Relaxed crystal structures

PdAg15 (P-6m2), relaxed in r2SCAN+rVV10:
{"group": "P-6m2", "cell": {"a": 5.74, "c": 9.421}, "sites": [["Pd", "1a", 0, 0, 0], ["Ag", "1b", 0, 0, 0.5], ["Ag", "2h", "1/3", "2/3", 0.2504], ["Ag", "3j", 0.4997, 0.5003, 0], ["Ag", "3k", 0.5004, 0.4996, 0.5], ["Ag", "6n", 0.8341, 0.1659, 0.2482]]}

CdZn15 (P-6m2), relaxed in r2SCAN+rVV10:
{"group": "P-6m2", "cell": {"a": 5.274, "c": 9.724}, "sites": [["Cd", "1a", 0, 0, 0], ["Zn", "1b", 0, 0, 0.5], ["Zn", "2h", "1/3", "2/3", 0.2495], ["Zn", "3j", 0.5008, 0.4992, 0], ["Zn", "3k", 0.499, 0.501, 0.5], ["Zn", "6n", 0.8323, 0.1677, 0.26]]}

Li3Ir (P-6m2), relaxed in r2SCAN+rVV10:
{"group": "P-6m2", "cell": {"a": 2.707, "c": 9.495}, "sites": [["Ir", "1a", 0, 0, 0], ["Li", "1b", 0, 0, 0.5], ["Li", "2h", "1/3", "2/3", 0.2194]]}

HgZn15 (P-6m2), relaxed in r2SCAN+rVV10:
{"group": "P-6m2", "cell": {"a": 5.253, "c": 9.938}, "sites": [["Hg", "1a", 0, 0, 0], ["Zn", "1b", 0, 0, 0.5], ["Zn", "2h", "1/3", "2/3", 0.2508], ["Zn", "3j", 0.5, 0.5, 0], ["Zn", "3k", 0.4988, 0.5012, 0.5], ["Zn", "6n", 0.8323, 0.1677, 0.2644]]}

NaMoAs2 (P-6m2), relaxed in r2SCAN+rVV10:
{"group": "P-6m2", "cell": {"a": 3.293, "c": 8.053}, "sites": [["Mo", "1a", 0, 0, 0], ["Na", "1b", 0, 0, 0.5], ["As", "2h", "1/3", "2/3", 0.2125]]}

CdZn14Al (P-6m2), relaxed in r2SCAN+rVV10:
{"group": "P-6m2", "cell": {"a": 5.253, "c": 9.977}, "sites": [["Cd", "1a", 0, 0, 0], ["Al", "1b", 0, 0, 0.5], ["Zn", "2h", "1/3", "2/3", 0.2493], ["Zn", "3j", 0.5007, 0.4993, 0], ["Zn", "3k", 0.4991, 0.5009, 0.5], ["Zn", "6n", 0.832, 0.168, 0.2604]]}

LiIr (P-6m2), relaxed in r2SCAN+rVV10:
{"group": "P-6m2", "cell": {"a": 2.642, "c": 4.345}, "sites": [["Ir", "1a", 0, 0, 0], ["Li", "1d", "1/3", "2/3", 0.5]]}

Zn13Al3 (P-6m2), relaxed in r2SCAN+rVV10:
{"group": "P-6m2", "cell": {"a": 5.365, "c": 9.354}, "sites": [["Zn", "1a", 0, 0, 0], ["Zn", "1b", 0, 0, 0.5], ["Zn", "2h", "1/3", "2/3", 0.2464], ["Zn", "3j", 0.4999, 0.5001, 0], ["Al", "3k", 0.5003, 0.4997, 0.5], ["Zn", "6n", 0.8335, 0.1665, 0.245]]}

Ag2Zn11Al3 (P-6m2), relaxed in r2SCAN+rVV10:
{"group": "P-6m2", "cell": {"a": 5.419, "c": 9.277}, "sites": [["Ag", "1a", 0, 0, 0], ["Ag", "1b", 0, 0, 0.5], ["Zn", "2h", "1/3", "2/3", 0.2454], ["Zn", "3j", 0.4995, 0.5005, 0], ["Al", "3k", 0.4998, 0.5002, 0.5], ["Zn", "6n", 0.8309, 0.1691, 0.2464]]}

BeZn15 (P-6m2), relaxed in r2SCAN+rVV10:
{"group": "P-6m2", "cell": {"a": 5.238, "c": 9.185}, "sites": [["Be", "1a", 0, 0, 0], ["Zn", "1b", 0, 0, 0.5], ["Zn", "2h", "1/3", "2/3", 0.252], ["Zn", "3j", 0.4993, 0.5007, 0], ["Zn", "3k", 0.501, 0.499, 0.5], ["Zn", "6n", 0.8348, 0.1652, 0.2425]]}

Zn15Ge (P-6m2), relaxed in r2SCAN+rVV10:
{"group": "P-6m2", "cell": {"a": 5.205, "c": 9.975}, "sites": [["Ge", "1a", 0, 0, 0], ["Zn", "1b", 0, 0, 0.5], ["Zn", "2h", "1/3", "2/3", 0.2418], ["Zn", "3j", 0.5011, 0.4989, 0], ["Zn", "3k", 0.499, 0.501, 0.5], ["Zn", "6n", 0.833, 0.167, 0.2586]]}

CuHgZn14 (P-6m2), relaxed in r2SCAN+rVV10:
{"group": "P-6m2", "cell": {"a": 5.422, "c": 8.902}, "sites": [["Hg", "1a", 0, 0, 0], ["Cu", "1b", 0, 0, 0.5], ["Zn", "2h", "1/3", "2/3", 0.2492], ["Zn", "3j", 0.5005, 0.4995, 0], ["Zn", "3k", 0.4972, 0.5028, 0.5], ["Zn", "6n", 0.8318, 0.1682, 0.2627]]}

CdZn15 (P-6m2), relaxed in r2SCAN:
{"group": "P-6m2", "cell": {"a": 5.241, "c": 10.183}, "sites": [["Cd", "1a", 0, 0, 0], ["Zn", "1b", 0, 0, 0.5], ["Zn", "2h", "1/3", "2/3", 0.247], ["Zn", "3j", 0.5008, 0.4992, 0], ["Zn", "3k", 0.499, 0.501, 0.5], ["Zn", "6n", 0.8326, 0.1674, 0.2618]]}

MoZn15 (P-6m2), relaxed in r2SCAN+rVV10:
{"group": "P-6m2", "cell": {"a": 5.496, "c": 8.579}, "sites": [["Mo", "1a", 0, 0, 0], ["Zn", "1b", 0, 0, 0.5], ["Zn", "2h", "1/3", "2/3", 0.2528], ["Zn", "3j", 0.4991, 0.5009, 0], ["Zn", "3k", 0.5, 0.5, 0.5], ["Zn", "6n", 0.8342, 0.1658, 0.2516]]}

TiCd3 (P-6m2), relaxed in r2SCAN+rVV10:
{"group": "P-6m2", "cell": {"a": 3.068, "c": 9.72}, "sites": [["Ti", "1a", 0, 0, 0], ["Cd", "1b", 0, 0, 0.5], ["Cd", "2h", "1/3", "2/3", 0.2436]]}

Cd (P63/mmc), no spin, relaxed in r2SCAN+rVV10:
{"group": "P6_3/mmc", "cell": {"a": 2.948, "c": 5.687}, "sites": [["Cd", "2c", "1/3", "2/3", 0.25]]}

Zn15Al (P-6m2), relaxed in r2SCAN+rVV10:
{"group": "P-6m2", "cell": {"a": 5.2, "c": 9.813}, "sites": [["Zn", "1a", 0, 0, 0], ["Al", "1b", 0, 0, 0.5], ["Zn", "2h", "1/3", "2/3", 0.2494], ["Zn", "3j", 0.5, 0.5, 0], ["Zn", "3k", 0.5, 0.5, 0.5], ["Zn", "6n", 0.8331, 0.1669, 0.2496]]}
